Relaxed crystal structures

Hf3GeN2 (P63/mmc), relaxed in r2SCAN+rVV10:
{"group": "P6_3/mmc", "cell": {"a": 3.173, "c": 18.99}, "sites": [["Hf", "2a", 0, 0, 0], ["Hf", "4f", "1/3", "2/3", 0.138], ["Ge", "2b", 0, 0, 0.25], ["N", "4f", "1/3", "2/3", 0.5674]]}

KHf2GeTe2 (P63/mmc), relaxed in r2SCAN+rVV10:
{"group": "P6_3/mmc", "cell": {"a": 3.993, "c": 22.942}, "sites": [["Ge", "2a", 0, 0, 0], ["K", "2b", 0, 0, 0.25], ["Hf", "4f", "1/3", "2/3", 0.5613], ["Te", "4f", "1/3", "2/3", 0.1399]]}

CsHf2GeTe2 (P63/mmc), relaxed in r2SCAN+rVV10:
{"group": "P6_3/mmc", "cell": {"a": 4.016, "c": 24.21}, "sites": [["Ge", "2a", 0, 0, 0], ["Cs", "2b", 0, 0, 0.25], ["Hf", "4f", "1/3", "2/3", 0.558], ["Te", "4f", "1/3", "2/3", 0.1318]]}

TlHf2GeTe2 (P63/mmc), relaxed in r2SCAN+rVV10:
{"group": "P6_3/mmc", "cell": {"a": 3.94, "c": 23.176}, "sites": [["Ge", "2a", 0, 0, 0], ["Tl", "2b", 0, 0, 0.25], ["Hf", "4f", "1/3", "2/3", 0.5617], ["Te", "4f", "1/3", "2/3", 0.1406]]}

NaLiGe2N2 (P63/mmc), relaxed in r2SCAN+rVV10:
{"group": "P6_3/mmc", "cell": {"a": 3.017, "c": 19.82}, "sites": [["Li", "2a", 0, 0, 0], ["Na", "2b", 0, 0, 0.25], ["N", "4f", "1/3", "2/3", 0.5738], ["Ge", "4f", "1/3", "2/3", 0.12]]}

TlGeTa2Te2 (P63/mmc), relaxed in r2SCAN+rVV10:
{"group": "P6_3/mmc", "cell": {"a": 3.76, "c": 24.617}, "sites": [["Ge", "2a", 0, 0, 0], ["Tl", "2b", 0, 0, 0.25], ["Ta", "4f", "1/3", "2/3", 0.5537], ["Te", "4f", "1/3", "2/3", 0.1286]]}

HgHf2GeTe2 (P63/mmc), relaxed in r2SCAN+rVV10:
{"group": "P6_3/mmc", "cell": {"a": 3.857, "c": 24.603}, "sites": [["Ge", "2a", 0, 0, 0], ["Hg", "2b", 0, 0, 0.25], ["Hf", "4f", "1/3", "2/3", 0.5626], ["Te", "4f", "1/3", "2/3", 0.1362]]}

PbHf2GeTe2 (P63/mmc), relaxed in r2SCAN+rVV10:
{"group": "P6_3/mmc", "cell": {"a": 3.855, "c": 24.37}, "sites": [["Ge", "2a", 0, 0, 0], ["Pb", "2b", 0, 0, 0.25], ["Hf", "4f", "1/3", "2/3", 0.5604], ["Te", "4f", "1/3", "2/3", 0.1366]]}

TlGeTa2Te2 (P63/mmc), relaxed in r2SCAN+rVV10:
{"group": "P6_3/mmc", "cell": {"a": 3.641, "c": 25.909}, "sites": [["Tl", "2a", 0, 0, 0], ["Ge", "2b", 0, 0, 0.25], ["Te", "4f", "1/3", "2/3", 0.6181], ["Ta", "4f", "1/3", "2/3", 0.1893]]}

TlHf2GeTe2 (P63/mmc), relaxed in r2SCAN+rVV10:
{"group": "P6_3/mmc", "cell": {"a": 3.986, "c": 23.147}, "sites": [["Tl", "2a", 0, 0, 0], ["Ge", "2b", 0, 0, 0.25], ["Te", "4f", "1/3", "2/3", 0.6069], ["Hf", "4f", "1/3", "2/3", 0.1839]]}

InHf2GeTe2 (P63/mmc), relaxed in r2SCAN+rVV10:
{"group": "P6_3/mmc", "cell": {"a": 3.923, "c": 22.818}, "sites": [["Ge", "2a", 0, 0, 0], ["In", "2b", 0, 0, 0.25], ["Hf", "4f", "1/3", "2/3", 0.5628], ["Te", "4f", "1/3", "2/3", 0.1438]]}

InHf2GeTe2 (P63/mmc), relaxed in r2SCAN:
{"group": "P6_3/mmc", "cell": {"a": 3.947, "c": 22.98}, "sites": [["Ge", "2a", 0, 0, 0], ["In", "2b", 0, 0, 0.25], ["Hf", "4f", "1/3", "2/3", 0.5623], ["Te", "4f", "1/3", "2/3", 0.1426]]}

GaHf2GeTe2 (P63/mmc), relaxed in r2SCAN+rVV10:
{"group": "P6_3/mmc", "cell": {"a": 3.917, "c": 21.731}, "sites": [["Ge", "2a", 0, 0, 0], ["Ga", "2b", 0, 0, 0.25], ["Hf", "4f", "1/3", "2/3", 0.5657], ["Te", "4f", "1/3", "2/3", 0.1517]]}

InHf2GeTe2 (P-3m1), relaxed in r2SCAN+rVV10:
{"group": "P-3m1", "cell": {"a": 3.969, "c": 11.201}, "sites": [["Ge", "1a", 0, 0, 0], ["In", "1b", 0, 0, 0.5], ["Hf", "2d", "1/3", "2/3", 0.8743], ["Te", "2d", "1/3", "2/3", 0.2892]]}

KHf2GeTe2 (P-3m1), relaxed in r2SCAN+rVV10:
{"group": "P-3m1", "cell": {"a": 3.997, "c": 11.439}, "sites": [["Ge", "1a", 0, 0, 0], ["K", "1b", 0, 0, 0.5], ["Hf", "2d", "1/3", "2/3", 0.8771], ["Te", "2d", "1/3", "2/3", 0.2803]]}

InHf2GeTe2 (P-4m2), relaxed in r2SCAN+rVV10:
{"group": "P-4m2", "cell": {"a": 3.923, "c": 8.659}, "sites": [["Ge", "1a", 0, 0, 0], ["In", "1b", 0.5, 0.5, 0], ["Hf", "2g", 0, 0.5, 0.2598], ["Te", "2g", 0, 0.5, 0.6183]]}

InHf2GeTe2 (P63/mmc), relaxed in r2SCAN+rVV10:
{"group": "P6_3/mmc", "cell": {"a": 3.843, "c": 26.294}, "sites": [["Ge", "2a", 0, 0, 0], ["In", "2c", "1/3", "2/3", 0.25], ["Hf", "4f", "1/3", "2/3", 0.5574], ["Te", "4f", "1/3", "2/3", 0.1266]]}
